Relaxed point defects in Mg3ZnO4 (Cm)

Each is one defect in a periodic cell, named by the atoms that it adds and removes. Nearby atoms may have rearranged, and its site needn't be the most stable one. Unless it was free, the lattice is the bulk crystal's, which may come from another functional.

One interstitial H atom (HMg27O36Zn9, charge +1), loosely relaxed in r2SCAN:
73
Lattice="0 -9.8231 0 8.9291 0 4.9205 -8.5551 -4.9115 4.9702" pbc="T T T"
O -0.045 -8.173 1.058
O 0 -4.912 1.081
O -0.048 -1.652 1.055
O 2.73 -9.82 1.673
Zn 1.602 -7.926 2.049
Zn 1.595 -1.903 2.047
Zn 1.737 -4.91 2.054
Mg -1.421 -11.462 2.493
Mg -1.421 -8.185 2.493
Mg 4.469 -6.542 2.475
Mg -1.375 -4.912 2.497
Mg 4.47 -3.281 2.475
H 2.408 -9.837 2.592
O -1.313 -9.824 3.567
O 4.519 -8.172 3.573
O -1.299 -6.557 3.581
O 4.497 -4.911 3.566
O -1.298 -3.266 3.58
O 4.52 -1.649 3.571
O -4.485 -13.11 4.038
O 1.383 -11.442 3.959
O -4.451 -9.823 3.998
O 7.127 -9.822 3.954
O 1.381 -8.199 3.962
O -4.485 -6.535 4.041
O 7.169 -6.534 3.968
O 1.354 -4.91 3.988
O 7.168 -3.289 3.967
Mg -5.404 -11.444 4.52
Mg 0.401 -9.822 4.525
Mg -5.403 -8.201 4.519
Mg 6.239 -8.157 4.53
Mg 0.419 -6.55 4.548
Mg 6.217 -4.912 4.516
Mg 0.42 -3.271 4.549
Mg 6.24 -1.665 4.527
Mg -5.414 -4.911 4.576
Mg -2.714 -9.824 4.947
Mg 8.873 -9.823 4.9
Mg 3.123 -8.173 4.948
Mg -2.716 -6.557 4.939
Mg 3.099 -4.912 4.936
Mg -2.716 -3.268 4.938
Mg 3.126 -1.649 4.948
O -2.727 -11.463 6.027
O 3.086 -9.823 6.004
O -2.726 -8.186 6.027
O 3.081 -6.54 6.031
O -2.716 -4.912 6.008
O 3.082 -3.283 6.031
O -5.805 -11.427 6.449
O -0.006 -9.827 6.441
O -5.803 -8.217 6.448
O 5.793 -8.172 6.442
O 5.823 -4.913 6.449
O 5.795 -1.649 6.44
O 0.005 -13.097 6.468
O 0.006 -6.556 6.468
Zn -0.99 -11.459 7.003
Zn 4.83 -9.824 6.981
Zn -0.989 -8.196 7.002
Zn 4.824 -6.53 7.009
Zn -0.959 -4.917 6.986
Zn 4.829 -3.294 7.004
Mg 1.717 -9.825 7.416
Mg 1.724 -13.102 7.452
Mg 1.724 -6.547 7.453
Mg -3.902 -4.909 7.527
O 1.786 -11.455 8.52
O 1.786 -8.195 8.521
O 1.784 -4.912 8.579
Mg 0.351 -11.436 9.848
Mg 0.349 -8.213 9.845

One interstitial H atom (HMg27O36Zn9, charge -1), loosely relaxed in r2SCAN:
73
Lattice="0 -9.8231 0 8.9291 0 4.9205 -8.5551 -4.9115 4.9702" pbc="T T T"
Mg 0.036 -0.018 0.05
Mg 0.035 -6.545 0.05
O -0.004 -8.193 1.112
O -0.074 -4.883 1.106
O -0.077 -1.679 1.107
O 2.572 -6.446 1.526
O 2.71 -3.283 1.529
O 2.568 -0.122 1.531
Zn 1.79 -8.195 2.051
Zn 1.661 -4.851 2.101
Zn 1.658 -1.717 2.103
Mg -1.435 -11.483 2.528
Mg -1.376 -8.191 2.505
Mg -1.432 -4.901 2.527
Mg 4.44 -3.281 2.491
O 4.488 -4.97 3.528
O 4.488 -1.592 3.528
O -1.321 -9.824 3.589
O -1.323 -6.56 3.591
O 4.526 -8.193 3.688
O -1.398 -3.281 3.651
O -4.511 -3.278 3.843
O 1.305 -11.483 4.042
O -4.485 -9.837 4.039
O 7.225 -9.82 4.016
O 1.363 -8.19 4.011
O 7.225 -6.558 4.015
O -4.485 -6.539 4.041
O 1.304 -4.9 4.041
O 7.131 -3.279 3.966
Mg 0.405 -9.823 4.542
Mg 0.403 -6.559 4.543
Mg 6.216 -4.95 4.48
Mg 6.218 -1.607 4.479
Mg -5.404 -11.508 4.602
Mg -5.427 -8.189 4.581
Mg 6.267 -8.189 4.554
Mg -5.406 -4.869 4.609
Mg 0.346 -3.28 4.589
Mg 3.086 -4.934 4.906
Mg 8.872 -3.28 4.912
Mg 3.087 -1.627 4.907
Mg -2.869 -13.103 5.044
Mg -2.725 -9.813 4.956
Mg 3.096 -8.191 4.981
Mg -2.725 -6.57 4.958
O 3.083 -9.84 6.047
O -2.743 -8.192 6.043
O 3.081 -6.543 6.048
O 3.077 -3.281 5.96
O -2.652 -11.395 6.054
O -2.652 -4.988 6.055
H -4.418 -13.1 6.192
O 5.811 -11.443 6.405
O 5.812 -4.938 6.406
O 0.029 -13.099 6.519
O 0.015 -9.806 6.473
O 5.818 -8.188 6.484
O 0.014 -6.569 6.476
Zn 4.839 -3.281 6.893
Zn -0.956 -11.459 7.043
Zn 4.833 -9.833 7.015
Zn -0.995 -8.189 7.007
Zn 4.829 -6.545 7.018
Zn -0.958 -4.914 7.043
Mg -4.158 -14.63 7.368
Mg -4.158 -11.578 7.367
Mg 1.776 -13.102 7.454
Mg 1.723 -9.834 7.463
Mg 1.723 -6.549 7.466
O 1.797 -11.464 8.55
O 1.77 -8.193 8.554
O 1.797 -4.918 8.55

One interstitial B atom (BMg27O36Zn9, charge +3), loosely relaxed in r2SCAN:
73
Lattice="0 -9.8231 0 8.9291 0 4.9205 -8.5551 -4.9115 4.9702" pbc="T T T"
O -0.046 -8.189 1.061
O 0.043 -4.925 1.089
O 0.044 -1.63 1.091
Zn 1.623 -4.697 2.146
Zn 1.627 -1.839 2.147
Zn 1.4 -8.176 2.264
Mg -1.379 -11.441 2.5
Mg -1.456 -8.191 2.494
Mg -1.38 -4.937 2.499
Mg 4.482 -3.278 2.491
Mg 4.59 -6.542 2.555
Mg 4.592 -0.016 2.556
O -1.278 -9.813 3.574
O 4.539 -8.191 3.581
O -1.277 -6.565 3.571
O 4.483 -4.907 3.583
O -1.31 -3.278 3.558
O 4.484 -1.65 3.584
O 1.362 -11.461 4.013
O -4.384 -9.775 3.996
O 7.167 -9.833 3.977
O -4.381 -6.608 3.993
O 7.166 -6.542 3.98
O 1.361 -4.911 4.011
O 7.167 -3.275 4.02
O 1.385 -8.186 4.108
Mg -5.436 -11.274 4.366
Mg -5.435 -5.111 4.354
O -4.618 -13.106 4.527
Mg -5.371 -8.19 4.52
Mg 6.266 -8.189 4.513
Mg 6.236 -4.92 4.501
Mg 6.237 -1.631 4.502
Mg 0.401 -9.826 4.581
Mg 0.402 -6.547 4.578
Mg 0.392 -3.275 4.56
Mg 3.097 -11.446 4.961
Mg -2.661 -9.809 4.971
Mg 3.164 -8.189 4.978
Mg -2.659 -6.57 4.968
Mg 3.095 -4.932 4.96
Mg -2.559 -3.277 5.045
B -5.247 -13.107 5.775
O 3.095 -9.832 6.049
O 3.095 -6.545 6.048
O -2.7 -4.931 6.048
O -2.697 -11.448 6.051
O -2.727 -8.189 6.06
O 3.1 -3.277 6.068
O -5.63 -14.316 6.321
O -5.631 -11.892 6.327
O -0.045 -13.099 6.449
O 5.83 -11.446 6.449
O 5.807 -8.186 6.404
O 5.829 -4.921 6.447
O -0.032 -9.805 6.474
O -5.802 -8.182 6.461
O -0.029 -6.565 6.47
Zn 4.923 -3.271 6.667
Zn -0.959 -11.436 7.032
Zn 4.848 -9.79 6.968
Zn -1.01 -8.182 7.044
Zn 4.849 -6.58 6.965
Zn -0.962 -4.938 7.029
Mg 1.664 -13.101 7.422
Mg 1.682 -9.79 7.407
Mg 1.683 -6.589 7.406
O 1.765 -11.449 8.499
O 1.81 -8.19 8.541
O 1.763 -4.931 8.499
Mg 0.347 -11.454 9.857
Mg 0.37 -8.188 9.858
Mg 0.346 -4.925 9.858

One interstitial B atom (BMg27O36Zn9, charge +1), loosely relaxed in r2SCAN:
73
Lattice="0 -9.8231 0 8.9291 0 4.9205 -8.5551 -4.9115 4.9702" pbc="T T T"
O -0.329 -8.131 0.935
O -0.05 -4.851 1.111
O 0.005 -1.588 1.08
O 2.553 -6.408 1.444
O 2.703 -3.258 1.503
Zn 1.399 -8.041 1.98
Zn 1.664 -4.821 2.114
Zn 1.742 -1.67 2.079
B 3.051 -9.118 2.16
Mg 4.286 -6.538 2.376
Mg -1.363 -11.422 2.539
Mg -1.426 -4.857 2.498
Mg 4.422 -3.306 2.487
Mg -1.475 -8.156 2.593
O 3.975 -8.508 3.082
O 4.47 -4.983 3.542
O -1.343 -9.801 3.614
O -1.368 -6.493 3.576
O -1.3 -3.227 3.598
O 4.623 -1.8 3.716
O 7.018 -0.032 3.888
O 1.377 -11.394 3.988
O -4.459 -9.815 4.024
O 1.171 -8.076 4.023
O -4.487 -6.556 3.954
O 7.174 -6.505 3.958
O 1.329 -4.843 4.049
O 7.239 -3.309 3.996
O -4.484 -13.093 4.06
Mg -5.437 -11.427 4.539
Mg 0.38 -9.776 4.536
Mg -5.379 -4.932 4.535
Mg 6.203 -4.904 4.487
Mg -5.402 -8.192 4.552
Mg 0.329 -6.447 4.567
Mg 0.417 -3.199 4.551
Mg 6.306 -1.761 4.667
Mg 6.718 -8.15 4.798
Mg 2.943 -8.192 4.873
Mg -2.766 -6.527 4.934
Mg 3.092 -4.894 4.939
Mg 3.125 -1.639 4.947
Mg -2.709 -13.082 4.955
Mg -2.737 -9.814 4.988
Mg -8.511 -8.172 4.968
O 3.077 -9.795 5.981
O 3.108 -6.571 5.952
O -2.478 -4.901 5.978
O 3.11 -3.27 6.044
O -2.79 -11.467 6.067
O -2.749 -8.148 6.054
O 5.794 -4.881 6.416
O 0.059 -13.001 6.484
O 5.838 -11.443 6.533
O -0.035 -9.801 6.452
O 5.767 -8.189 6.451
O 0.062 -6.553 6.512
O -5.13 -5.362 6.518
Zn 4.83 -6.526 6.949
Zn -0.765 -4.862 6.93
Zn -1.02 -11.42 7
Zn 4.797 -9.818 7.006
Zn -0.99 -8.156 7.018
Zn 4.838 -3.259 7.032
Mg 1.702 -9.796 7.4
Mg 1.799 -6.564 7.431
Mg 1.766 -13.059 7.456
Mg -3.383 -5.178 7.651
O 1.786 -11.416 8.501
O 1.81 -8.186 8.522
O 1.794 -4.905 8.547
Mg 0.393 -11.32 9.848
Mg 0.341 -4.932 9.83

One interstitial B atom (BMg27O36Zn9, charge +2, atomic moments summing to 0.5 μB), loosely relaxed in r2SCAN:
73
Lattice="0 -9.8231 0 8.9291 0 4.9205 -8.5551 -4.9115 4.9702" pbc="T T T"
O -0.062 -8.19 1.056
O 0.017 -4.926 1.083
O 0.011 -1.633 1.082
Zn 1.641 -4.747 2.119
Zn 1.647 -1.783 2.11
Zn 1.401 -8.184 2.257
Mg -1.379 -11.447 2.506
Mg -1.46 -8.191 2.498
Mg -1.378 -4.933 2.505
Mg 4.467 -3.278 2.492
Mg 4.595 -6.537 2.563
Mg 4.598 -0.02 2.563
O -1.288 -9.815 3.579
O 4.543 -8.19 3.588
O -1.285 -6.568 3.577
O 4.497 -4.905 3.592
O -1.312 -3.279 3.57
O 4.5 -1.652 3.592
O 1.354 -11.46 4.005
O -4.388 -9.768 3.992
O 7.165 -9.832 3.973
O -4.386 -6.608 3.994
O 7.164 -6.543 3.976
O 1.353 -4.915 4.009
O 7.177 -3.277 4.01
O 1.379 -8.188 4.112
Mg -5.439 -11.267 4.372
Mg -5.439 -5.111 4.373
O -4.608 -13.1 4.532
Mg -5.381 -8.188 4.53
Mg 6.269 -8.188 4.519
Mg 6.247 -4.914 4.511
Mg 6.25 -1.638 4.512
Mg 0.4 -9.831 4.573
Mg 0.401 -6.546 4.573
Mg 0.402 -3.275 4.55
Mg 3.091 -11.45 4.948
Mg -2.671 -9.807 4.972
Mg 3.159 -8.189 4.976
Mg -2.668 -6.572 4.971
Mg 3.09 -4.929 4.95
Mg -2.56 -3.278 5.05
B -5.222 -13.101 5.786
O 3.093 -9.835 6.04
O 3.094 -6.545 6.042
O -2.696 -11.445 6.052
O -2.73 -8.189 6.063
O -2.696 -4.935 6.051
O 3.091 -3.278 6.053
O -5.608 -14.308 6.334
O -5.615 -11.89 6.332
O -0.042 -13.095 6.445
O 5.805 -8.186 6.406
O 5.835 -4.924 6.449
O 5.833 -11.45 6.451
O -0.029 -9.804 6.469
O -5.809 -8.185 6.463
O -0.024 -6.564 6.468
Zn 4.909 -3.276 6.703
Zn -0.956 -11.435 7.03
Zn 4.847 -9.8 6.963
Zn -1.008 -8.18 7.04
Zn 4.848 -6.573 6.966
Zn -0.955 -4.934 7.025
Mg 1.668 -13.101 7.416
Mg 1.685 -9.791 7.403
Mg 1.686 -6.587 7.405
O 1.763 -11.45 8.496
O 1.807 -8.19 8.533
O 1.764 -4.929 8.498
Mg 0.345 -11.452 9.859
Mg 0.374 -8.19 9.864
Mg 0.343 -4.928 9.859

One interstitial Al atom (AlMg27O36Zn9, charge +3), loosely relaxed in r2SCAN:
73
Lattice="0 -9.8231 0 8.9291 0 4.9205 -8.5551 -4.9115 4.9702" pbc="T T T"
Mg -0.037 -3.273 0.089
O 0.207 -8.186 0.917
O -0.043 -4.943 1.139
O -0.042 -1.604 1.141
O -3.065 -8.181 1.829
Zn 1.974 -8.183 1.832
Zn 1.729 -4.923 2.049
Zn 1.731 -1.622 2.053
Mg -1.454 -11.426 2.515
Mg -0.731 -8.19 2.528
Mg 4.471 -6.572 2.549
Mg -1.453 -4.943 2.513
Mg 4.468 -9.797 2.552
O 4.52 -4.882 3.528
O 4.523 -1.665 3.528
O -1.452 -9.642 3.632
O -1.46 -6.738 3.628
O -1.362 -3.274 3.602
Al -3.034 -8.19 3.693
O 4.519 -8.184 3.695
O 1.189 -8.182 3.781
O -4.283 -9.581 3.943
O -4.494 -13.094 3.999
O 1.314 -11.466 3.976
O -4.271 -6.782 3.951
O 1.313 -4.908 3.975
O 7.171 -3.271 4.023
O 7.189 -9.8 4.086
O 7.19 -6.564 4.089
Mg -5.288 -11.348 4.51
Mg 0.455 -9.847 4.515
Mg -5.608 -8.18 4.527
Mg 0.441 -6.522 4.514
Mg -5.288 -5.017 4.511
Mg 6.219 -4.908 4.523
Mg 0.389 -3.275 4.538
Mg 6.221 -1.634 4.524
Mg 6.248 -8.183 4.709
Mg 2.964 -8.184 4.828
Mg -8.478 -11.414 4.934
Mg -8.481 -4.957 4.934
Mg 3.079 -4.869 4.873
Mg 3.081 -1.68 4.872
Mg -2.771 -13.094 4.952
Mg -2.203 -9.98 5.404
Mg -2.231 -6.386 5.392
O -2.744 -8.187 5.837
O 2.944 -9.807 5.93
O 2.947 -6.563 5.934
O 3.118 -3.274 5.993
O -2.689 -11.598 6.173
O -2.695 -4.766 6.172
O -5.735 -11.391 6.433
O 5.77 -11.434 6.441
O -0.236 -9.86 6.372
O -5.901 -8.184 6.428
O -0.236 -6.506 6.373
O -5.737 -4.977 6.434
O 5.773 -4.932 6.44
O 0.127 -3.274 6.509
Zn 4.675 -9.901 6.849
Zn 4.678 -6.464 6.85
Zn 4.832 -3.274 6.975
Zn -0.94 -8.181 7.149
Zn -0.962 -11.651 7.183
Zn -0.966 -4.721 7.176
Mg 1.579 -9.834 7.358
Mg -4.152 -8.186 7.357
Mg 1.58 -6.533 7.359
Mg 1.862 -13.097 7.494
O 1.633 -8.184 8.449
O 1.879 -11.371 8.498
O 1.88 -4.997 8.501

One interstitial Al atom (AlMg27O36Zn9, charge +1), relaxed in r2SCAN:
73
Lattice="0 -9.8231 0 8.9291 0 4.9205 -8.5551 -4.9115 4.9702" pbc="T T T"
O -0.895 -8.176 0.596
O 0.046 -5.004 1.047
O 0.044 -1.565 1.057
O 2.644 -3.281 1.481
Zn 0.726 -8.105 1.554
O 3.059 -9.775 1.736
O 3.091 -6.6 1.73
Zn 1.816 -5.034 2.048
Zn 1.809 -1.533 2.055
Mg -1.79 -8.201 2.415
Mg 4.381 -3.282 2.446
Mg -1.281 -11.446 2.522
Mg -1.278 -4.955 2.517
Al 2.77 -8.187 2.624
O -1.28 -9.736 3.533
O 4.427 -8.193 3.512
O -1.278 -6.663 3.531
O 4.514 -4.818 3.625
O -1.259 -3.291 3.558
O 4.521 -1.745 3.624
O -4.528 -13.106 4.023
O 1.343 -11.444 3.969
O 1.346 -4.954 3.963
O 7.306 -3.283 4.038
O -4.453 -9.855 4.096
O -4.451 -6.527 4.1
O 1.77 -8.204 4.153
Mg 0.511 -9.741 4.482
Mg -5.389 -8.191 4.547
Mg 6.273 -8.191 4.532
Mg 0.515 -6.657 4.481
Mg 0.457 -3.29 4.507
Mg 6.204 -4.798 4.563
Mg 6.217 -1.757 4.563
Mg -5.422 -11.48 4.688
Mg -5.425 -4.905 4.691
Mg -2.664 -9.814 4.946
Mg -2.659 -6.578 4.949
Mg 3.077 -4.899 4.929
Mg -2.728 -3.288 4.862
Mg 3.079 -1.673 4.927
Mg -8.426 -8.191 5.037
Mg 3.438 -8.196 5.335
O -2.606 -11.484 5.918
O -2.611 -4.911 5.93
O 3.128 -3.286 6.045
O 3.103 -9.956 6.107
O -2.723 -8.197 6.071
O 3.101 -6.439 6.11
O 0.039 -9.79 6.409
O 5.393 -8.195 6.359
O 0.037 -6.602 6.405
O 5.909 -4.904 6.491
O 0.127 -3.288 6.466
O 5.907 -1.667 6.493
Zn -0.871 -11.473 6.825
Zn -0.873 -4.924 6.843
Zn 4.86 -3.287 7.02
Zn 4.786 -10.012 7.097
Zn -0.969 -8.195 7.052
Zn 4.785 -6.379 7.099
Mg 1.821 -13.107 7.504
Mg 1.719 -9.842 7.456
Mg 1.713 -6.542 7.46
Mg -3.633 -11.331 7.569
Mg -3.651 -5.053 7.569
O 1.829 -8.193 8.509
O 1.751 -11.46 8.606
O 1.75 -4.926 8.612
O -1.673 -11.364 8.689
O -1.654 -5.014 8.709
Mg 0.098 -11.354 9.634
Mg 0.119 -5.006 9.678

One interstitial Al atom (AlMg27O36Zn9, charge +2, atomic moments summing to 0.7 μB), loosely relaxed in r2SCAN:
73
Lattice="0 -9.8231 0 8.9291 0 4.9205 -8.5551 -4.9115 4.9702" pbc="T T T"
Mg 0.112 -3.311 0.062
O -0.73 -8.099 0.754
O 0.049 -5.1 1.064
O 0.053 -1.609 1.075
O 2.888 -9.711 1.664
Zn 0.418 -7.141 2.017
Zn 1.899 -4.948 2.099
Zn 1.788 -1.587 2.059
Mg -1.835 -8.309 2.425
Mg -1.34 -4.931 2.493
Mg -1.3 -1.658 2.512
Al 2.716 -8.181 2.575
O -1.291 -9.794 3.537
O 4.371 -8.221 3.459
O -1.161 -6.7 3.464
O 4.5 -4.854 3.587
O -1.26 -3.317 3.558
O 4.551 -1.722 3.592
O 1.657 -8.21 4.026
O 1.381 -4.937 3.989
O -4.49 -3.297 4.017
O 7.293 -3.322 4.045
O 1.36 -1.639 3.968
O -4.446 -9.864 4.063
O -4.398 -6.546 4.081
Mg 0.482 -9.785 4.476
Mg -5.366 -8.201 4.532
Mg 6.191 -4.837 4.541
Mg 0.455 -3.292 4.516
Mg 6.269 -1.728 4.541
Mg -5.411 -11.495 4.621
Mg 6.344 -8.204 4.556
Mg 0.586 -6.604 4.635
Mg -5.394 -4.918 4.638
Mg -2.674 -9.844 4.939
Mg -2.601 -6.601 4.938
Mg 3.11 -4.9 4.945
Mg -2.711 -3.311 4.874
Mg 3.101 -1.69 4.908
Mg 8.817 -0.005 4.869
Mg 3.444 -8.215 5.275
O -2.628 -11.504 5.919
O -2.623 -4.943 5.949
O -2.693 -8.217 6.041
O 3.141 -3.29 6.035
O 3.087 -9.946 6.053
O 3.036 -6.486 6.082
O 5.402 -8.219 6.317
O 0.045 -9.803 6.405
O -5.85 -8.187 6.448
O 0.009 -6.598 6.476
O 5.868 -4.942 6.468
O 0.107 -3.302 6.461
O 5.9 -1.681 6.469
O -5.538 -11.563 6.627
Zn -0.882 -11.481 6.8
Zn -0.901 -4.915 6.947
Zn 4.863 -3.293 7.015
Zn 4.758 -10.042 7.063
Zn -0.966 -8.229 7.062
Zn 4.748 -6.428 7.067
Mg 1.735 -9.843 7.432
Mg -4.11 -8.196 7.41
Mg -3.668 -11.374 7.543
Mg 1.695 -6.548 7.513
Mg -3.789 -5.055 7.489
Mg 1.815 -3.304 7.471
O 1.831 -8.217 8.531
O 1.778 -11.474 8.552
O 1.786 -4.915 8.622
O -1.667 -11.407 8.683
O -1.503 -4.978 8.833
Mg 0.123 -11.391 9.525

One interstitial C atom (CMg27O36Zn9, charge +2), loosely relaxed in r2SCAN:
73
Lattice="0 -9.8231 0 8.9291 0 4.9205 -8.5551 -4.9115 4.9702" pbc="T T T"
O -0.526 -8.185 0.983
O 0.04 -4.956 1.055
O 0.04 -1.593 1.057
C 2.57 -8.2 1.521
Zn 1.633 -4.731 2.103
Zn 1.637 -1.801 2.103
Zn 0.836 -8.184 2.311
Mg -1.387 -11.434 2.472
Mg -1.387 -4.941 2.471
Mg -1.743 -8.189 2.569
O 4.495 -4.919 3.503
O -1.253 -3.276 3.51
O 4.497 -1.636 3.507
O -1.297 -9.805 3.575
O -1.295 -6.571 3.572
O 4.589 -8.189 3.675
O -4.394 -3.276 3.848
O 1.355 -11.443 3.968
O -4.439 -9.825 4.023
O -4.435 -6.549 4.016
O 1.356 -4.927 3.966
O 7.186 -3.274 3.998
O 1.274 -8.186 4.141
Mg -5.321 -11.488 4.368
Mg -5.318 -4.889 4.365
Mg -5.382 -8.185 4.502
Mg 6.213 -4.886 4.479
Mg 0.419 -3.275 4.536
Mg 6.213 -1.663 4.484
Mg 0.384 -9.85 4.622
Mg 0.386 -6.521 4.62
Mg 6.316 -8.187 4.657
Mg 3.11 -4.923 4.891
Mg -2.688 -3.276 4.867
Mg 3.11 -1.628 4.893
Mg -2.695 -9.837 4.966
Mg 3.125 -8.187 4.967
Mg -2.694 -6.538 4.963
O -2.614 -11.489 5.974
O 3.025 -9.861 6.014
O -2.718 -8.187 6.019
O 3.026 -6.513 6.013
O -2.616 -4.887 5.974
O 3.116 -3.277 5.957
O -5.368 -14.245 6.344
O -5.357 -11.982 6.338
O 5.839 -11.425 6.398
O -5.826 -8.181 6.441
O 5.842 -4.944 6.393
O 0.086 -3.28 6.449
O -0.015 -9.822 6.516
O 5.575 -8.186 6.469
O -0.01 -6.553 6.514
Zn 4.895 -3.275 6.853
Zn -0.913 -11.499 6.967
Zn 4.747 -9.88 6.971
Zn -0.993 -8.183 7.023
Zn 4.751 -6.488 6.965
Zn -0.914 -4.885 6.967
Mg -4.087 -8.187 7.41
Mg 1.789 -3.278 7.412
Mg 1.704 -9.825 7.454
Mg 1.707 -6.55 7.454
Mg -3.746 -14.68 7.556
Mg -3.748 -11.523 7.554
O 1.804 -8.187 8.532
O 1.795 -11.485 8.565
O 1.796 -4.892 8.566
O -1.474 -11.441 8.86
O -1.474 -4.932 8.861
Mg 0.267 -11.459 9.794
Mg 0.267 -4.913 9.795
Mg 0.376 -8.185 9.854

One interstitial C atom (CMg27O36Zn9, charge +4), loosely relaxed in r2SCAN:
73
Lattice="0 -9.8231 0 8.9291 0 4.9205 -8.5551 -4.9115 4.9702" pbc="T T T"
O -0.071 -8.185 1.032
O 0.035 -4.932 1.08
O 0.036 -1.624 1.084
Zn 1.583 -4.66 2.155
Zn 1.586 -1.884 2.158
Zn 1.256 -8.163 2.31
Mg -1.386 -11.442 2.505
Mg -1.498 -8.19 2.498
Mg -1.383 -4.938 2.506
Mg 4.477 -3.279 2.492
Mg 4.7 -6.534 2.616
Mg 4.687 -0.023 2.61
O -1.265 -9.807 3.568
O 4.541 -8.19 3.581
O -1.263 -6.573 3.569
O 4.491 -4.898 3.595
O -1.273 -3.279 3.554
O 4.492 -1.658 3.594
O 1.37 -11.452 4.013
O -4.37 -9.769 3.992
O 7.139 -9.837 3.969
O -4.366 -6.611 3.992
O 7.129 -6.539 3.96
O 1.369 -4.918 4.009
O 7.178 -3.275 4.021
O 1.403 -8.183 4.117
Mg -5.446 -11.241 4.304
Mg -5.439 -5.136 4.298
Mg -5.358 -8.189 4.524
Mg 6.265 -8.191 4.527
Mg 6.242 -4.902 4.515
Mg 6.242 -1.646 4.516
O -4.658 -13.1 4.603
Mg 0.405 -9.826 4.588
Mg 0.405 -6.542 4.593
Mg 0.429 -3.274 4.552
Mg 3.099 -11.44 4.96
Mg -2.653 -9.802 4.966
Mg 3.178 -8.189 4.988
Mg -2.65 -6.577 4.967
Mg 3.097 -4.938 4.959
Mg -2.374 -3.28 5.138
C -5.262 -13.105 5.761
O -2.702 -11.44 6.042
O -2.7 -4.941 6.047
O 3.093 -9.834 6.052
O -2.732 -8.19 6.061
O 3.092 -6.543 6.053
O 3.079 -3.278 6.069
O -5.601 -14.231 6.284
O -5.613 -11.978 6.285
O -0.106 -13.099 6.418
O 5.79 -8.189 6.399
O 5.823 -11.456 6.457
O -0.029 -9.795 6.475
O -5.809 -8.185 6.462
O -0.027 -6.574 6.477
O 5.826 -4.927 6.456
Zn 4.918 -3.283 6.606
Zn -0.951 -11.404 7.03
Zn 4.843 -9.796 6.959
Zn -1.023 -8.183 7.045
Zn 4.843 -6.584 6.96
Zn -0.952 -4.969 7.039
Mg 1.621 -13.101 7.398
Mg 1.681 -9.775 7.403
Mg 1.681 -6.601 7.405
O 1.75 -11.457 8.491
O 1.824 -8.189 8.549
O 1.754 -4.92 8.495
Mg 0.316 -11.442 9.833
Mg 0.324 -4.934 9.841
Mg 0.376 -8.187 9.851

One interstitial C atom (CMg27O36Zn9, atomic moments summing to 1.4 μB), loosely relaxed in r2SCAN:
73
Lattice="0 -9.8231 0 8.9291 0 4.9205 -8.5551 -4.9115 4.9702" pbc="T T T"
Mg 0.026 -6.552 0.056
O -0.194 -8.245 1.069
O -0.197 -4.856 1.067
O -0.025 -1.639 1.12
O 2.663 -9.82 1.544
O 2.662 -3.279 1.543
C 2.224 -6.547 1.551
Zn 1.515 -8.329 2.119
Zn 1.506 -4.761 2.122
Zn 1.704 -1.638 2.105
Mg -1.413 -11.465 2.513
Mg 4.407 -9.801 2.508
Mg 4.406 -3.307 2.51
Mg -1.471 -8.188 2.552
Mg -1.473 -4.918 2.552
O -1.357 -9.83 3.606
O 4.567 -8.205 3.639
O -1.343 -6.553 3.627
O 4.572 -4.898 3.646
O -1.356 -3.277 3.606
O 4.453 -1.641 3.565
O 1.305 -11.462 4.04
O -4.48 -9.799 3.976
O 7.135 -6.55 3.976
O -4.48 -3.299 3.986
O 7.157 -3.239 3.986
O 7.156 -0.039 3.986
O 1.304 -8.226 4.06
O -4.502 -6.549 4.057
O 1.306 -4.876 4.062
Mg -5.404 -11.459 4.342
Mg 6.178 -1.64 4.507
Mg 0.351 -9.84 4.578
Mg -5.432 -8.19 4.587
Mg 6.299 -8.224 4.606
Mg 0.397 -6.551 4.558
Mg -5.434 -4.91 4.588
Mg 6.303 -4.877 4.612
Mg 0.352 -3.262 4.579
Mg 3.063 -11.465 4.949
Mg 3.092 -8.186 4.928
Mg 3.095 -4.919 4.932
Mg 8.888 -3.235 4.912
Mg 8.887 -0.042 4.913
Mg -2.754 -13.076 4.984
Mg -2.758 -9.853 4.982
Mg -2.757 -6.555 4.991
O -2.482 -11.464 6.047
O 3.086 -9.824 6.021
O 3.036 -6.553 6.025
O 3.085 -3.281 6.026
O -2.786 -8.205 6.058
O -2.786 -4.903 6.055
O -5.035 -11.418 6.284
O 5.8 -11.465 6.439
O 0.014 -9.767 6.497
O 5.766 -8.164 6.484
O -0.049 -6.548 6.477
O 5.764 -4.941 6.489
O 0.015 -3.332 6.497
Zn 4.832 -9.818 6.969
Zn -1.034 -8.18 7.023
Zn 4.76 -6.555 7.03
Zn -1.035 -4.917 7.023
Zn 4.83 -3.289 6.975
Zn -0.803 -11.461 7.052
Mg 1.725 -9.779 7.433
Mg 1.679 -6.552 7.446
Mg 1.724 -3.322 7.437
Mg -3.626 -11.461 7.64
O 1.737 -11.461 8.467
O 1.773 -8.175 8.557
O 1.772 -4.929 8.557
